Relaxed structures: TiAl(101) on V-ended V2AlC(0001) (211 MAX structure)

The metal film is strained to fit the substrate, and the learned potential PET-MAD placed it. DFT then relaxed the substrate's upper half and the film's two nearest planes, with the rest of the film rigid.

The substrate's slab alone (28 Al, 28 C and 56 V atoms), relaxed in r2SCAN+rVV10:
112
Lattice="-1.44 7.4824 0 -12.9599 -2.4941 0 0 0 31.2438" pbc="T T F"
Al -12.959 -0.833 5.5
Al -10.079 -0.833 5.5
Al -7.199 -0.833 5.5
Al -11.519 1.662 5.5
Al -8.639 1.662 5.5
Al -5.759 1.662 5.5
Al -2.879 1.662 5.5
Al -12.959 4.156 5.5
Al -10.079 4.156 5.5
Al -7.199 4.156 5.5
Al -4.319 4.156 5.5
Al -1.439 4.156 5.5
Al -5.759 6.65 5.5
Al -2.879 6.65 5.5
V -11.52 -1.663 7.651
V -8.64 -1.663 7.651
V -12.96 0.831 7.651
V -10.08 0.831 7.651
V -7.2 0.831 7.651
V -4.32 0.831 7.651
V -1.44 0.831 7.651
V -11.52 3.326 7.651
V -8.64 3.326 7.651
V -5.76 3.326 7.651
V -2.88 3.326 7.651
V -7.2 5.82 7.651
V -4.32 5.82 7.651
V -1.44 5.82 7.651
C -11.52 0 8.779
C -8.64 0 8.779
C -5.76 0 8.779
C -2.88 0 8.779
C 0 0 8.779
C -12.96 2.494 8.779
C -10.08 2.494 8.779
C -7.2 2.494 8.779
C -4.32 2.494 8.779
C -1.44 2.494 8.779
C -11.52 4.988 8.779
C -8.64 4.988 8.779
C -5.76 4.988 8.779
C -2.88 4.988 8.779
V -12.96 -0.831 9.905
V -10.08 -0.831 9.905
V -7.2 -0.831 9.905
V -4.32 -0.831 9.905
V -11.52 1.663 9.905
V -8.64 1.663 9.905
V -5.76 1.663 9.905
V -2.88 1.663 9.905
V -12.96 4.157 9.905
V -10.08 4.157 9.905
V -7.2 4.157 9.905
V -4.32 4.157 9.905
V -1.44 4.157 9.905
V -2.88 6.651 9.905
Al -11.52 -1.663 12.056
Al -8.64 -1.663 12.056
Al -12.96 0.831 12.056
Al -10.08 0.831 12.056
Al -7.2 0.831 12.056
Al -4.32 0.831 12.056
Al -1.44 0.831 12.056
Al -11.52 3.325 12.056
Al -8.64 3.325 12.056
Al -5.76 3.325 12.056
Al -2.88 3.325 12.056
Al -7.2 5.82 12.056
Al -4.32 5.82 12.056
Al -1.44 5.82 12.056
V -12.962 -0.833 14.214
V -10.082 -0.833 14.214
V -7.202 -0.833 14.214
V -11.522 1.661 14.214
V -8.642 1.661 14.214
V -5.762 1.661 14.214
V -2.882 1.661 14.214
V -12.962 4.155 14.214
V -10.082 4.155 14.214
V -7.202 4.155 14.214
V -4.322 4.155 14.214
V -1.442 4.155 14.214
V -5.762 6.65 14.214
V -2.882 6.649 14.214
C -11.522 -0.002 15.363
C -8.642 -0.002 15.363
C -5.762 -0.002 15.363
C -2.882 -0.002 15.363
C -12.962 2.492 15.363
C -10.082 2.492 15.363
C -7.202 2.492 15.363
C -4.322 2.492 15.363
C -1.442 2.492 15.363
C -11.522 4.986 15.363
C -8.642 4.986 15.363
C -5.762 4.986 15.363
C -2.882 4.986 15.363
C -1.442 7.48 15.363
V -11.522 -1.665 16.409
V -12.962 0.829 16.409
V -10.082 0.829 16.409
V -7.202 0.829 16.409
V -4.322 0.829 16.409
V -1.442 0.829 16.409
V -11.522 3.323 16.409
V -8.642 3.323 16.409
V -5.762 3.323 16.409
V -2.882 3.323 16.409
V -10.082 5.817 16.409
V -7.202 5.817 16.409
V -4.322 5.817 16.409
V -1.442 5.817 16.409

The strained film alone (28 Al and 28 Ti atoms), relaxed in r2SCAN+rVV10:
56
Lattice="-1.44 7.4824 0 -12.9599 -2.4941 0 0 0 31.2438" pbc="T T F"
Al -6.33 -0.406 18.677
Al -8.593 1.375 18.677
Al -0.982 1.732 18.677
Al -10.856 3.157 18.677
Al -3.245 3.513 18.677
Al -13.119 4.938 18.677
Al -5.508 5.295 18.677
Ti -9.016 -1.489 18.79
Ti -11.279 0.292 18.79
Ti -3.668 0.649 18.79
Ti -13.542 2.074 18.79
Ti -5.93 2.43 18.79
Ti -8.193 4.212 18.79
Ti -2.845 6.349 18.79
Al -10.721 -1.326 20.995
Ti -8.047 -0.258 21.01
Ti -0.435 0.099 21.01
Al -12.984 0.455 20.995
Al -5.372 0.812 20.995
Ti -10.31 1.524 21.01
Ti -2.698 1.88 21.01
Al -7.635 2.593 20.995
Ti -12.572 3.305 21.01
Ti -4.961 3.662 21.01
Al -9.898 4.375 20.995
Al -2.287 4.731 20.995
Ti -7.224 5.443 21.01
Al -4.55 6.512 20.995
Ti -12.409 -1.143 23.283
Ti -4.797 -0.786 23.283
Al -9.735 -0.074 23.283
Al -2.123 0.283 23.283
Ti -7.06 0.995 23.283
Al -11.997 1.708 23.283
Al -4.386 2.064 23.283
Ti -9.323 2.777 23.283
Ti -1.712 3.133 23.283
Al -6.649 3.846 23.283
Ti -11.586 4.558 23.283
Ti -3.975 4.915 23.283
Al -8.912 5.627 23.283
Al -1.3 5.983 23.283
Ti -9.147 -1.656 25.591
Al -6.473 -0.587 25.591
Ti -11.41 0.126 25.591
Ti -3.799 0.482 25.591
Al -8.736 1.195 25.591
Al -1.125 1.551 25.591
Ti -13.673 1.907 25.591
Ti -6.062 2.264 25.591
Al -10.999 2.976 25.591
Al -3.387 3.333 25.591
Ti -8.325 4.045 25.591
Al -13.262 4.758 25.591
Al -5.65 5.114 25.591
Ti -2.976 6.183 25.591
